Relaxed structures from a DFT study of an adlayer of SiH on Ru(0001)

They can include metastable forms and reference structures, such as a clean host or a free molecule. Learned potentials proposed many of the starting structures, and made any amorphous part.

A slab (H8Ru64Si8), relaxed in rev-vdW-DF2 with the first 32 atoms held:
80
Lattice="10.8425 0 0 -5.4212 9.3898 0 0 0 22.5" pbc="T T F"
Ru 0 1.565 6
Ru 2.711 1.565 6
Ru 5.421 1.565 6
Ru 8.132 1.565 6
Ru -1.355 3.912 6
Ru 1.355 3.912 6
Ru 4.066 3.912 6
Ru 6.777 3.912 6
Ru -2.711 6.26 6
Ru 0 6.26 6
Ru 2.711 6.26 6
Ru 5.421 6.26 6
Ru -4.066 8.607 6
Ru -1.355 8.607 6
Ru 1.355 8.607 6
Ru 4.066 8.607 6
Ru 1.355 0.783 8.138
Ru 4.066 0.783 8.138
Ru 6.777 0.783 8.138
Ru 9.487 0.783 8.138
Ru 0 3.13 8.138
Ru 2.711 3.13 8.138
Ru 5.421 3.13 8.138
Ru 8.132 3.13 8.138
Ru -1.355 5.477 8.138
Ru 1.355 5.477 8.138
Ru 4.066 5.477 8.138
Ru 6.777 5.477 8.138
Ru -2.711 7.825 8.138
Ru 0 7.825 8.138
Ru 2.711 7.825 8.138
Ru 5.421 7.825 8.138
Ru 8.144 1.579 10.247
Ru 1.374 3.909 10.229
Ru 4.066 3.901 10.249
Ru 2.696 6.245 10.235
Ru 0.003 6.256 10.247
Ru 5.44 6.254 10.235
Ru 1.346 8.597 10.239
Ru 4.07 8.606 10.2
Ru 2.717 1.547 10.32
Ru 0.005 1.554 10.274
Ru 5.408 1.551 10.27
Ru -1.35 3.904 10.276
Ru 6.791 3.919 10.267
Ru -2.704 6.252 10.272
Ru -4.073 8.618 10.265
Ru -1.351 8.629 10.29
Ru 9.445 0.757 12.329
Ru 8.158 3.158 12.335
Ru -1.35 5.451 12.325
Ru 6.796 5.479 12.324
Ru 5.387 7.8 12.31
Ru 6.834 0.808 12.363
Ru -0.002 3.213 12.352
Ru 2.691 3.172 12.42
Ru 5.484 3.174 12.381
Ru 1.292 5.437 12.355
Ru 4.106 5.512 12.364
Ru -2.732 7.767 12.399
Ru 0.017 7.762 12.418
Ru 2.755 7.835 12.351
Ru 1.287 0.776 12.605
Ru 4.084 0.778 12.609
Si 2.67 6.239 14.11
Si 1.491 8.655 14.136
Si 5.696 1.717 14.186
Si -0.365 1.753 14.15
Si 4.194 4.019 14.158
Si -4.205 8.319 14.177
Si -1.361 8.343 14.208
Si 2.64 1.695 14.264
H 2.633 6.224 15.612
H 1.495 8.689 15.637
H 5.76 1.743 15.684
H -0.399 1.76 15.654
H 4.251 4.044 15.657
H -4.259 8.281 15.678
H -1.374 8.339 15.709
H 2.627 1.692 15.764

A slab (H8Ru64Si8), relaxed in rev-vdW-DF2 with the first 32 atoms held:
80
Lattice="10.8425 0 0 -5.4212 9.3898 0 0 0 22.5" pbc="T T F"
Ru 0 1.565 6
Ru 2.711 1.565 6
Ru 5.421 1.565 6
Ru 8.132 1.565 6
Ru -1.355 3.912 6
Ru 1.355 3.912 6
Ru 4.066 3.912 6
Ru 6.777 3.912 6
Ru -2.711 6.26 6
Ru 0 6.26 6
Ru 2.711 6.26 6
Ru 5.421 6.26 6
Ru -4.066 8.607 6
Ru -1.355 8.607 6
Ru 1.355 8.607 6
Ru 4.066 8.607 6
Ru 1.355 0.783 8.138
Ru 4.066 0.783 8.138
Ru 6.777 0.783 8.138
Ru 9.487 0.783 8.138
Ru 0 3.13 8.138
Ru 2.711 3.13 8.138
Ru 5.421 3.13 8.138
Ru 8.132 3.13 8.138
Ru -1.355 5.477 8.138
Ru 1.355 5.477 8.138
Ru 4.066 5.477 8.138
Ru 6.777 5.477 8.138
Ru -2.711 7.825 8.138
Ru 0 7.825 8.138
Ru 2.711 7.825 8.138
Ru 5.421 7.825 8.138
Ru 0.007 1.549 10.235
Ru 8.149 1.567 10.242
Ru -1.368 3.899 10.237
Ru 1.381 3.898 10.239
Ru -2.722 6.262 10.227
Ru 0.006 6.266 10.213
Ru 2.726 6.281 10.249
Ru -1.352 8.611 10.249
Ru 2.716 1.571 10.271
Ru 5.424 1.555 10.273
Ru 4.069 3.906 10.266
Ru 6.782 3.902 10.258
Ru 5.424 6.276 10.284
Ru -4.075 8.594 10.287
Ru 1.364 8.599 10.269
Ru 4.066 8.594 10.311
Ru 4.083 0.804 12.333
Ru 6.774 0.877 12.347
Ru 2.75 3.113 12.328
Ru 5.418 3.103 12.32
Ru 8.102 3.107 12.316
Ru -1.333 5.469 12.338
Ru 1.334 5.454 12.334
Ru -0.044 7.816 12.327
Ru 1.409 0.834 12.409
Ru 9.46 0.834 12.41
Ru 0.003 3.16 12.352
Ru 4.053 5.413 12.405
Ru 6.794 5.402 12.404
Ru -2.654 7.841 12.393
Ru 2.639 7.846 12.604
Ru 5.438 7.821 12.608
Si -0.01 4.711 14.128
Si -2.596 6.199 14.133
Si 0.977 8.825 14.149
Si 0.029 1.713 14.155
Si 5.437 5.989 14.2
Si 2.619 6.051 14.174
Si -3.808 8.75 14.205
Si 4.001 8.758 14.256
H -0.016 4.712 15.627
H -2.543 6.178 15.633
H 0.063 1.802 15.654
H 2.564 6 15.674
H 5.416 5.965 15.701
H -3.775 8.753 15.706
H 0.96 8.827 15.654
H 3.977 8.755 15.757

A slab (H8Ru64Si8), relaxed in rev-vdW-DF2 with the first 32 atoms held:
80
Lattice="10.8425 0 0 -5.4212 9.3898 0 0 0 22.5" pbc="T T F"
Ru 0 1.565 6
Ru 2.711 1.565 6
Ru 5.421 1.565 6
Ru 8.132 1.565 6
Ru -1.355 3.912 6
Ru 1.355 3.912 6
Ru 4.066 3.912 6
Ru 6.777 3.912 6
Ru -2.711 6.26 6
Ru 0 6.26 6
Ru 2.711 6.26 6
Ru 5.421 6.26 6
Ru -4.066 8.607 6
Ru -1.355 8.607 6
Ru 1.355 8.607 6
Ru 4.066 8.607 6
Ru 1.355 0.783 8.138
Ru 4.066 0.783 8.138
Ru 6.777 0.783 8.138
Ru 9.487 0.783 8.138
Ru 0 3.13 8.138
Ru 2.711 3.13 8.138
Ru 5.421 3.13 8.138
Ru 8.132 3.13 8.138
Ru -1.355 5.477 8.138
Ru 1.355 5.477 8.138
Ru 4.066 5.477 8.138
Ru 6.777 5.477 8.138
Ru -2.711 7.825 8.138
Ru 0 7.825 8.138
Ru 2.711 7.825 8.138
Ru 5.421 7.825 8.138
Ru 5.418 1.571 10.231
Ru 8.144 1.552 10.222
Ru 0.007 1.554 10.276
Ru 2.71 1.556 10.268
Ru -1.352 3.903 10.258
Ru 1.353 3.909 10.254
Ru 4.075 3.918 10.263
Ru 6.777 3.918 10.255
Ru -2.712 6.248 10.259
Ru 5.424 6.25 10.269
Ru 0 6.261 10.257
Ru 2.718 6.256 10.25
Ru -4.053 8.612 10.271
Ru -1.342 8.602 10.265
Ru 1.352 8.616 10.255
Ru 4.071 8.619 10.272
Ru 6.779 0.871 12.325
Ru 8.081 3.093 12.324
Ru 5.448 3.152 12.313
Ru 6.755 5.444 12.323
Ru 4.088 5.462 12.323
Ru 1.334 0.787 12.437
Ru 4.118 0.823 12.387
Ru 9.474 0.821 12.391
Ru -0.019 3.095 12.414
Ru 2.76 3.16 12.392
Ru -1.406 5.453 12.398
Ru 1.396 5.482 12.379
Ru -2.718 7.766 12.386
Ru 2.727 7.788 12.375
Ru 5.424 7.765 12.395
Ru 0.027 7.828 12.551
Si 1.488 8.835 14.149
Si 2.798 1.629 14.176
Si -1.514 3.784 14.162
Si 1.417 3.926 14.17
Si -0.014 6.15 14.188
Si -4.078 8.493 14.184
Si -1.415 8.648 14.179
Si 4.086 8.565 14.16
H 1.408 8.845 15.649
H 2.834 1.688 15.675
H -1.592 3.745 15.661
H 1.464 3.912 15.669
H 0.016 6.266 15.685
H -4.109 8.439 15.683
H -1.341 8.608 15.677
H 4.119 8.581 15.662

A slab (H8Ru64Si8), relaxed in rev-vdW-DF2 with the first 32 atoms held:
80
Lattice="10.8425 0 0 -5.4212 9.3898 0 0 0 22.5" pbc="T T F"
Ru 0 1.565 6
Ru 2.711 1.565 6
Ru 5.421 1.565 6
Ru 8.132 1.565 6
Ru -1.355 3.912 6
Ru 1.355 3.912 6
Ru 4.066 3.912 6
Ru 6.777 3.912 6
Ru -2.711 6.26 6
Ru 0 6.26 6
Ru 2.711 6.26 6
Ru 5.421 6.26 6
Ru -4.066 8.607 6
Ru -1.355 8.607 6
Ru 1.355 8.607 6
Ru 4.066 8.607 6
Ru 1.355 0.783 8.138
Ru 4.066 0.783 8.138
Ru 6.777 0.783 8.138
Ru 9.487 0.783 8.138
Ru 0 3.13 8.138
Ru 2.711 3.13 8.138
Ru 5.421 3.13 8.138
Ru 8.132 3.13 8.138
Ru -1.355 5.477 8.138
Ru 1.355 5.477 8.138
Ru 4.066 5.477 8.138
Ru 6.777 5.477 8.138
Ru -2.711 7.825 8.138
Ru 0 7.825 8.138
Ru 2.711 7.825 8.138
Ru 5.421 7.825 8.138
Ru 1.373 3.907 10.226
Ru 2.704 6.241 10.224
Ru 0.004 6.256 10.238
Ru 5.428 6.255 10.243
Ru 1.345 8.599 10.229
Ru 4.081 8.601 10.212
Ru 2.719 1.545 10.317
Ru 0.023 1.569 10.253
Ru 5.407 1.559 10.262
Ru 8.135 1.586 10.254
Ru -1.352 3.897 10.272
Ru 4.067 3.905 10.265
Ru 6.786 3.911 10.275
Ru -2.709 6.251 10.275
Ru -4.077 8.621 10.265
Ru -1.347 8.622 10.277
Ru 9.457 0.774 12.348
Ru 0 3.215 12.35
Ru 8.151 3.18 12.339
Ru -1.351 5.451 12.321
Ru 1.291 5.45 12.344
Ru 6.784 5.473 12.326
Ru 0.032 7.766 12.345
Ru 2.715 7.835 12.348
Ru 5.389 7.79 12.326
Ru 6.815 0.774 12.354
Ru 2.689 3.169 12.427
Ru 5.481 3.166 12.412
Ru 4.088 5.524 12.395
Ru -2.723 7.765 12.386
Ru 4.094 0.75 12.604
Ru 1.306 0.764 12.6
Si 2.568 6.319 14.117
Si 2.731 9.347 14.14
Si 5.673 1.63 14.188
Si -0.276 1.756 14.154
Si 4.173 4.034 14.176
Si -4.16 8.303 14.179
Si -1.295 8.292 14.179
Si 2.669 1.676 14.259
H 2.525 6.36 15.618
H 2.729 9.339 15.64
H 5.747 1.604 15.686
H -0.337 1.767 15.655
H 4.203 4.053 15.678
H -4.214 8.288 15.681
H -1.254 8.276 15.682
H 2.652 1.653 15.759

A slab (H10Ru64Si10), relaxed in rev-vdW-DF2 with the first 32 atoms held:
84
Lattice="10.8425 0 0 -5.4212 9.3898 0 0 0 22.5" pbc="T T F"
Ru 0 1.565 6
Ru 2.711 1.565 6
Ru 5.421 1.565 6
Ru 8.132 1.565 6
Ru -1.355 3.912 6
Ru 1.355 3.912 6
Ru 4.066 3.912 6
Ru 6.777 3.912 6
Ru -2.711 6.26 6
Ru 0 6.26 6
Ru 2.711 6.26 6
Ru 5.421 6.26 6
Ru -4.066 8.607 6
Ru -1.355 8.607 6
Ru 1.355 8.607 6
Ru 4.066 8.607 6
Ru 1.355 0.783 8.138
Ru 4.066 0.783 8.138
Ru 6.777 0.783 8.138
Ru 9.487 0.783 8.138
Ru 0 3.13 8.138
Ru 2.711 3.13 8.138
Ru 5.421 3.13 8.138
Ru 8.132 3.13 8.138
Ru -1.355 5.477 8.138
Ru 1.355 5.477 8.138
Ru 4.066 5.477 8.138
Ru 6.777 5.477 8.138
Ru -2.711 7.825 8.138
Ru 0 7.825 8.138
Ru 2.711 7.825 8.138
Ru 5.421 7.825 8.138
Ru 0.005 1.559 10.227
Ru 2.707 1.567 10.226
Ru 5.416 1.562 10.245
Ru 8.139 1.57 10.239
Ru 1.363 3.911 10.227
Ru 4.074 3.91 10.249
Ru 0 6.251 10.239
Ru -4.06 8.601 10.249
Ru -1.356 8.613 10.245
Ru -1.362 3.916 10.268
Ru 6.784 3.916 10.28
Ru 5.445 6.246 10.282
Ru -2.71 6.251 10.28
Ru 2.717 6.265 10.262
Ru 1.377 8.595 10.254
Ru 4.065 8.599 10.262
Ru 4.057 0.788 12.337
Ru 2.732 7.812 12.328
Ru 9.48 0.74 12.375
Ru 1.38 0.805 12.373
Ru 6.75 0.751 12.361
Ru -0.013 3.138 12.352
Ru 2.703 3.097 12.373
Ru 5.42 3.085 12.4
Ru 8.162 3.113 12.409
Ru -1.326 5.46 12.409
Ru 1.389 5.505 12.375
Ru 4.026 5.487 12.402
Ru -2.672 7.848 12.4
Ru 0.014 7.864 12.361
Ru 5.393 7.855 12.402
Ru 6.773 5.479 12.597
Si 5.357 0.037 14.145
Si -0.029 1.588 14.139
Si 1.321 3.926 14.139
Si 8.091 1.381 14.161
Si 4.04 3.796 14.161
Si 6.809 3.77 14.218
Si -2.571 6.303 14.218
Si 0.138 6.387 14.161
Si 5.161 6.41 14.213
Si -3.978 8.688 14.161
H 5.378 0.025 15.647
H -0.035 1.577 15.641
H 1.327 3.937 15.641
H 8.067 1.308 15.66
H 4.026 3.789 15.662
H 6.791 3.795 15.719
H -2.602 6.306 15.719
H 0.191 6.445 15.66
H 5.163 6.409 15.714
H -3.98 8.704 15.662

A slab (H10Ru64Si10), relaxed in rev-vdW-DF2 with the first 32 atoms held:
84
Lattice="10.8425 0 0 -5.4212 9.3898 0 0 0 22.5" pbc="T T F"
Ru 0 1.565 6
Ru 2.711 1.565 6
Ru 5.421 1.565 6
Ru 8.132 1.565 6
Ru -1.355 3.912 6
Ru 1.355 3.912 6
Ru 4.066 3.912 6
Ru 6.777 3.912 6
Ru -2.711 6.26 6
Ru 0 6.26 6
Ru 2.711 6.26 6
Ru 5.421 6.26 6
Ru -4.066 8.607 6
Ru -1.355 8.607 6
Ru 1.355 8.607 6
Ru 4.066 8.607 6
Ru 1.355 0.783 8.138
Ru 4.066 0.783 8.138
Ru 6.777 0.783 8.138
Ru 9.487 0.783 8.138
Ru 0 3.13 8.138
Ru 2.711 3.13 8.138
Ru 5.421 3.13 8.138
Ru 8.132 3.13 8.138
Ru -1.355 5.477 8.138
Ru 1.355 5.477 8.138
Ru 4.066 5.477 8.138
Ru 6.777 5.477 8.138
Ru -2.711 7.825 8.138
Ru 0 7.825 8.138
Ru 2.711 7.825 8.138
Ru 5.421 7.825 8.138
Ru 0.006 1.551 10.243
Ru 5.427 1.551 10.243
Ru -2.707 6.277 10.226
Ru 0.003 6.278 10.242
Ru 2.715 6.277 10.226
Ru 5.424 6.278 10.242
Ru 2.716 1.569 10.267
Ru 8.137 1.569 10.267
Ru -1.368 3.901 10.252
Ru 1.378 3.901 10.25
Ru 4.053 3.901 10.252
Ru 6.8 3.901 10.25
Ru -4.048 8.6 10.278
Ru -1.366 8.6 10.276
Ru 1.373 8.6 10.278
Ru 4.055 8.6 10.276
Ru 2.712 3.115 12.332
Ru 8.133 3.115 12.332
Ru -1.341 5.449 12.345
Ru 1.34 5.447 12.347
Ru 4.08 5.449 12.345
Ru 6.761 5.447 12.347
Ru 1.384 0.832 12.402
Ru 4.044 0.83 12.402
Ru 6.805 0.832 12.402
Ru 9.465 0.83 12.402
Ru 0.002 3.154 12.372
Ru 5.423 3.154 12.372
Ru 0.001 7.805 12.388
Ru 5.422 7.805 12.388
Ru -2.709 7.805 12.603
Ru 2.712 7.805 12.603
Si -0.001 4.72 14.139
Si 5.42 4.72 14.139
Si 0.004 1.71 14.183
Si 5.425 1.71 14.183
Si -2.71 5.979 14.156
Si 2.711 5.979 14.156
Si -4.128 8.682 14.222
Si -1.289 8.681 14.222
Si 1.293 8.682 14.222
Si 4.132 8.682 14.222
H -0.001 4.729 15.639
H 5.42 4.729 15.639
H 0.005 1.844 15.679
H 5.427 1.844 15.679
H -2.711 5.943 15.658
H 2.711 5.943 15.658
H -4.019 8.628 15.721
H -1.402 8.626 15.721
H 1.402 8.628 15.721
H 4.019 8.626 15.721

A slab (H10Ru64Si10), relaxed in rev-vdW-DF2 with the first 32 atoms held:
84
Lattice="10.8425 0 0 -5.4212 9.3898 0 0 0 22.5" pbc="T T F"
Ru 0 1.565 6
Ru 2.711 1.565 6
Ru 5.421 1.565 6
Ru 8.132 1.565 6
Ru -1.355 3.912 6
Ru 1.355 3.912 6
Ru 4.066 3.912 6
Ru 6.777 3.912 6
Ru -2.711 6.26 6
Ru 0 6.26 6
Ru 2.711 6.26 6
Ru 5.421 6.26 6
Ru -4.066 8.607 6
Ru -1.355 8.607 6
Ru 1.355 8.607 6
Ru 4.066 8.607 6
Ru 1.355 0.783 8.138
Ru 4.066 0.783 8.138
Ru 6.777 0.783 8.138
Ru 9.487 0.783 8.138
Ru 0 3.13 8.138
Ru 2.711 3.13 8.138
Ru 5.421 3.13 8.138
Ru 8.132 3.13 8.138
Ru -1.355 5.477 8.138
Ru 1.355 5.477 8.138
Ru 4.066 5.477 8.138
Ru 6.777 5.477 8.138
Ru -2.711 7.825 8.138
Ru 0 7.825 8.138
Ru 2.711 7.825 8.138
Ru 5.421 7.825 8.138
Ru -1.362 3.902 10.226
Ru 1.37 3.903 10.224
Ru 4.059 3.902 10.226
Ru 6.791 3.903 10.224
Ru -2.706 6.29 10.242
Ru 0.004 6.285 10.238
Ru 2.715 6.289 10.242
Ru 5.425 6.285 10.238
Ru 0.006 1.567 10.253
Ru 2.716 1.566 10.266
Ru 5.427 1.567 10.254
Ru 8.137 1.566 10.266
Ru -4.062 8.592 10.3
Ru -1.351 8.594 10.297
Ru 1.359 8.592 10.3
Ru 4.07 8.594 10.297
Ru 2.711 3.135 12.308
Ru 8.132 3.135 12.308
Ru 0.003 3.164 12.305
Ru 5.424 3.164 12.306
Ru -1.358 5.41 12.334
Ru 1.359 5.41 12.334
Ru 4.063 5.41 12.333
Ru 6.78 5.411 12.334
Ru 1.376 0.854 12.401
Ru 4.054 0.852 12.398
Ru 6.797 0.854 12.401
Ru 9.475 0.851 12.397
Ru -2.708 7.812 12.585
Ru 0.001 7.806 12.558
Ru 2.714 7.812 12.585
Ru 5.422 7.807 12.557
Si 0.001 5.94 14.141
Si 5.422 5.94 14.14
Si 0.002 1.801 14.172
Si 5.425 1.802 14.172
Si -2.708 5.93 14.15
Si 2.712 5.93 14.15
Si -4.068 8.776 14.242
Si -1.348 8.776 14.243
Si 1.353 8.774 14.243
Si 4.075 8.776 14.243
H 0.002 5.939 15.642
H 5.423 5.941 15.641
H 0.001 1.932 15.67
H 5.425 1.93 15.67
H -2.71 5.917 15.651
H 2.711 5.915 15.651
H -4.038 8.692 15.742
H -1.384 8.69 15.743
H 1.384 8.691 15.742
H 4.037 8.689 15.742

A slab (H10Ru64Si10), relaxed in rev-vdW-DF2 with the first 32 atoms held:
84
Lattice="10.8425 0 0 -5.4212 9.3898 0 0 0 22.5" pbc="T T F"
Ru 0 1.565 6
Ru 2.711 1.565 6
Ru 5.421 1.565 6
Ru 8.132 1.565 6
Ru -1.355 3.912 6
Ru 1.355 3.912 6
Ru 4.066 3.912 6
Ru 6.777 3.912 6
Ru -2.711 6.26 6
Ru 0 6.26 6
Ru 2.711 6.26 6
Ru 5.421 6.26 6
Ru -4.066 8.607 6
Ru -1.355 8.607 6
Ru 1.355 8.607 6
Ru 4.066 8.607 6
Ru 1.355 0.783 8.138
Ru 4.066 0.783 8.138
Ru 6.777 0.783 8.138
Ru 9.487 0.783 8.138
Ru 0 3.13 8.138
Ru 2.711 3.13 8.138
Ru 5.421 3.13 8.138
Ru 8.132 3.13 8.138
Ru -1.355 5.477 8.138
Ru 1.355 5.477 8.138
Ru 4.066 5.477 8.138
Ru 6.777 5.477 8.138
Ru -2.711 7.825 8.138
Ru 0 7.825 8.138
Ru 2.711 7.825 8.138
Ru 5.421 7.825 8.138
Ru -0.014 1.554 10.228
Ru 2.718 1.578 10.234
Ru -1.371 3.904 10.25
Ru 1.368 3.903 10.24
Ru -2.713 6.248 10.215
Ru 2.729 6.26 10.249
Ru -4.074 8.603 10.221
Ru -1.329 8.591 10.249
Ru 5.435 1.58 10.253
Ru 8.146 1.567 10.271
Ru 4.063 3.9 10.29
Ru 6.773 3.903 10.279
Ru 5.422 6.244 10.258
Ru -0.003 6.276 10.261
Ru 1.36 8.6 10.265
Ru 4.086 8.617 10.262
Ru 1.38 0.777 12.335
Ru 0.008 3.162 12.347
Ru -2.709 7.846 12.346
Ru 0.017 7.836 12.336
Ru 5.459 7.795 12.331
Ru 4.045 0.75 12.35
Ru 6.77 0.733 12.389
Ru 2.675 3.113 12.359
Ru 8.149 3.151 12.42
Ru -1.343 5.489 12.374
Ru 1.323 5.476 12.371
Ru 4.072 5.504 12.432
Ru 6.769 5.51 12.392
Ru 2.687 7.833 12.388
Ru 9.522 0.768 12.598
Ru 5.39 3.119 12.602
Si -0.034 4.693 14.148
Si -2.653 6.377 14.142
Si -2.744 9.378 14.13
Si 5.351 1.283 14.187
Si 8.068 1.572 14.21
Si 0.258 1.713 14.153
Si 3.859 3.918 14.217
Si 6.83 4.031 14.22
Si 2.541 6.297 14.186
Si 4.198 8.392 14.181
H -0.029 4.673 15.648
H -2.588 6.437 15.641
H -2.749 9.37 15.63
H 5.267 1.249 15.685
H 8.085 1.53 15.713
H 0.304 1.736 15.654
H 3.86 3.842 15.72
H 6.799 4.057 15.722
H 2.418 6.283 15.683
H 4.239 8.416 15.685

A slab (H12Ru64Si12), relaxed in rev-vdW-DF2 with the first 32 atoms held:
88
Lattice="10.8425 0 0 -5.4212 9.3898 0 0 0 22.5" pbc="T T F"
Ru 0 1.565 6
Ru 2.711 1.565 6
Ru 5.421 1.565 6
Ru 8.132 1.565 6
Ru -1.355 3.912 6
Ru 1.355 3.912 6
Ru 4.066 3.912 6
Ru 6.777 3.912 6
Ru -2.711 6.26 6
Ru 0 6.26 6
Ru 2.711 6.26 6
Ru 5.421 6.26 6
Ru -4.066 8.607 6
Ru -1.355 8.607 6
Ru 1.355 8.607 6
Ru 4.066 8.607 6
Ru 1.355 0.783 8.138
Ru 4.066 0.783 8.138
Ru 6.777 0.783 8.138
Ru 9.487 0.783 8.138
Ru 0 3.13 8.138
Ru 2.711 3.13 8.138
Ru 5.421 3.13 8.138
Ru 8.132 3.13 8.138
Ru -1.355 5.477 8.138
Ru 1.355 5.477 8.138
Ru 4.066 5.477 8.138
Ru 6.777 5.477 8.138
Ru -2.711 7.825 8.138
Ru 0 7.825 8.138
Ru 2.711 7.825 8.138
Ru 5.421 7.825 8.138
Ru 5.421 1.578 10.236
Ru 8.145 1.565 10.231
Ru 6.789 3.906 10.247
Ru 0.007 6.249 10.231
Ru -2.699 6.253 10.247
Ru -1.366 8.601 10.236
Ru 1.375 8.596 10.233
Ru 0.014 1.544 10.267
Ru 2.693 1.575 10.262
Ru -1.356 3.913 10.255
Ru 1.381 3.911 10.267
Ru 4.049 3.908 10.267
Ru 2.702 6.244 10.253
Ru 5.428 6.256 10.253
Ru -4.071 8.625 10.267
Ru 4.076 8.623 10.254
Ru 4.097 0.764 12.333
Ru 6.741 0.766 12.33
Ru -0.027 3.145 12.343
Ru -0.003 7.864 12.33
Ru 5.439 3.111 12.379
Ru 8.151 3.145 12.376
Ru -1.358 5.453 12.376
Ru 4.098 5.499 12.374
Ru 6.764 5.484 12.371
Ru -2.686 7.818 12.378
Ru 2.694 7.835 12.353
Ru 5.42 7.786 12.374
Ru 1.363 0.766 12.588
Ru 9.453 0.784 12.556
Ru 2.729 3.132 12.588
Ru 1.337 5.506 12.556
Si 0.015 9.381 14.131
Si 2.922 1.442 14.216
Si 7.921 1.569 14.167
Si -0.071 1.703 14.224
Si 1.199 3.906 14.224
Si 6.819 3.935 14.176
Si 4.214 3.998 14.204
Si -2.709 6.211 14.177
Si 2.815 6.31 14.189
Si -0.109 6.44 14.168
Si -4.066 8.435 14.204
Si 4.075 8.492 14.189
H 0.03 9.37 15.633
H 2.943 1.421 15.716
H 7.926 1.47 15.666
H -0.117 1.621 15.723
H 6.815 3.946 15.68
H 1.249 3.985 15.724
H 4.154 3.962 15.705
H -2.719 6.204 15.681
H 2.713 6.252 15.688
H -0.02 6.485 15.666
H -4.066 8.492 15.706
H 4.074 8.612 15.688

A slab (H12Ru64Si12), relaxed in rev-vdW-DF2 with the first 32 atoms held:
88
Lattice="10.8425 0 0 -5.4212 9.3898 0 0 0 22.5" pbc="T T F"
Ru 0 1.565 6
Ru 2.711 1.565 6
Ru 5.421 1.565 6
Ru 8.132 1.565 6
Ru -1.355 3.912 6
Ru 1.355 3.912 6
Ru 4.066 3.912 6
Ru 6.777 3.912 6
Ru -2.711 6.26 6
Ru 0 6.26 6
Ru 2.711 6.26 6
Ru 5.421 6.26 6
Ru -4.066 8.607 6
Ru -1.355 8.607 6
Ru 1.355 8.607 6
Ru 4.066 8.607 6
Ru 1.355 0.783 8.138
Ru 4.066 0.783 8.138
Ru 6.777 0.783 8.138
Ru 9.487 0.783 8.138
Ru 0 3.13 8.138
Ru 2.711 3.13 8.138
Ru 5.421 3.13 8.138
Ru 8.132 3.13 8.138
Ru -1.355 5.477 8.138
Ru 1.355 5.477 8.138
Ru 4.066 5.477 8.138
Ru 6.777 5.477 8.138
Ru -2.711 7.825 8.138
Ru 0 7.825 8.138
Ru 2.711 7.825 8.138
Ru 5.421 7.825 8.138
Ru 2.71 1.559 10.231
Ru 5.42 1.563 10.236
Ru 8.151 1.567 10.239
Ru 4.073 3.907 10.245
Ru 6.788 3.899 10.232
Ru 0.006 6.228 10.244
Ru -2.691 6.257 10.232
Ru -1.365 8.598 10.225
Ru 1.38 8.595 10.235
Ru -0.013 1.566 10.274
Ru -1.338 3.915 10.267
Ru 1.341 3.933 10.256
Ru 2.703 6.256 10.251
Ru 5.429 6.272 10.25
Ru -4.068 8.606 10.261
Ru 4.075 8.616 10.282
Ru 6.74 0.759 12.336
Ru 2.741 3.109 12.327
Ru 4.109 5.465 12.35
Ru 6.753 5.454 12.328
Ru 0.002 7.854 12.307
Ru 1.388 0.787 12.369
Ru 4.072 0.776 12.381
Ru 5.414 3.125 12.42
Ru 8.088 3.133 12.363
Ru -2.691 7.848 12.373
Ru 2.702 7.836 12.387
Ru 5.442 7.802 12.44
Ru 0.011 3.132 12.547
Ru 9.44 0.779 12.595
Ru -1.373 5.5 12.552
Ru 1.389 5.499 12.588
Si 0.017 9.318 14.135
Si 0.106 1.514 14.227
Si 7.826 1.634 14.172
Si 3.979 2.315 14.165
Si 1.554 3.819 14.201
Si -1.498 3.864 14.202
Si 5.467 4.745 14.157
Si -2.907 6.285 14.156
Si 2.922 6.261 14.196
Si 0 6.493 14.191
Si 4.081 8.525 14.248
Si -3.926 8.679 14.187
H 0.062 9.307 15.636
H 0.079 1.575 15.726
H 7.788 1.593 15.674
H 3.929 2.308 15.669
H 1.522 3.828 15.702
H -1.425 3.898 15.703
H 5.493 4.819 15.657
H -2.917 6.227 15.657
H 2.906 6.159 15.696
H -0.017 6.49 15.693
H 4.037 8.618 15.748
H -3.831 8.723 15.688
